Relaxed crystal structures

TlCo3O6 (C2/m), relaxed in r2SCAN+U:
{"group": "C2/m", "cell": {"a": 4.865, "b": 8.406, "c": 5.675, "beta": 107.53}, "sites": [["Tl", "2a", 0, 0, 0], ["Co", "2d", 0, 0.5, 0.5], ["Co", "4h", 0, 0.1662, 0.5], ["O", "4i", 0.2221, 0, 0.685], ["O", "8j", 0.2368, 0.3384, 0.6851]]}

TlLaCo2O6 (P21), relaxed in r2SCAN+U:
{"group": "P2_1", "cell": {"a": 5.34, "b": 5.443, "c": 7.74, "beta": 89.96}, "sites": [["La", "2a", 0.7444, 0.045, 0.0046], ["Tl", "2a", 0.7723, 0.9702, 0.5025], ["Co", "2a", 0.7348, 0.5125, 0.7413], ["Co", "2a", 0.2624, 0.0118, 0.7432], ["O", "2a", 0.8198, 0.5028, 0.0068], ["O", "2a", 0.6362, 0.5495, 0.4934], ["O", "2a", 0.4743, 0.2851, 0.7953], ["O", "2a", 0.0477, 0.73, 0.6935], ["O", "2a", 0.4646, 0.297, 0.2067], ["O", "2a", 0.0254, 0.7246, 0.3049]]}

TlYCo2O6 (Pmc21), relaxed in r2SCAN+U:
{"group": "Pmc2_1", "cell": {"a": 7.41, "b": 5.206, "c": 5.339}, "sites": [["Tl", "2a", 0, 0.2375, 0], ["Y", "2b", 0.5, 0.2659, 0.1102], ["Co", "4c", 0.2502, 0.253, 0.5484], ["O", "2a", 0, 0.3462, 0.5901], ["O", "2b", 0.5, 0.1531, 0.523], ["O", "4c", 0.2039, 0.0544, 0.2477], ["O", "4c", 0.305, 0.4535, 0.843]]}

TlYCo2O6 (P21/m), relaxed in r2SCAN+U:
{"group": "P2_1/m", "cell": {"a": 5.211, "b": 7.425, "c": 5.324, "beta": 90.1}, "sites": [["Tl", "2e", 0.0132, 0.25, 0.5509], ["Y", "2e", 0.488, 0.25, 0.0569], ["Co", "2a", 0, 0, 0], ["Co", "2d", 0.5, 0, 0.5], ["O", "2e", 0.5977, 0.25, 0.4784], ["O", "2e", 0.911, 0.25, 0.9551], ["O", "4f", 0.2047, 0.0583, 0.2948], ["O", "4f", 0.3074, 0.0398, 0.8034]]}

TlSr2CoO5 (P4/mmm), relaxed in r2SCAN+U:
{"group": "P4/mmm", "cell": {"a": 5.284, "c": 8.767}, "sites": [["Tl", "1a", 0, 0, 0], ["Tl", "1c", 0.5, 0.5, 0], ["Sr", "4i", 0, 0.5, 0.2869], ["Co", "1b", 0, 0, 0.5], ["Co", "1d", 0.5, 0.5, 0.5], ["O", "2f", 0, 0.5, 0], ["O", "4k", 0.2479, 0.2479, 0.5], ["O", "2g", 0, 0, 0.2362], ["O", "2h", 0.5, 0.5, 0.2408]]}
